Relaxed crystal structures

Li2HgSnSe4 (Pc), relaxed in r2SCAN+rVV10:
{"group": "Pc", "cell": {"a": 6.855, "b": 7.255, "c": 10.78, "beta": 129.04}, "sites": [["Li", "2a", 0, 0.1566, 0], ["Li", "2a", 0.247, 0.3287, 0.7555], ["Hg", "2a", 0.7367, 0.3244, 0.2469], ["Sn", "2a", 0.4937, 0.1718, 0.5003], ["Se", "2a", 0.1356, 0.17, 0.5121], ["Se", "2a", 0.3499, 0.339, 0.2486], ["Se", "2a", 0.6178, 0.1534, -0.0107], ["Se", "2a", 0.8716, 0.327, 0.7495]]}
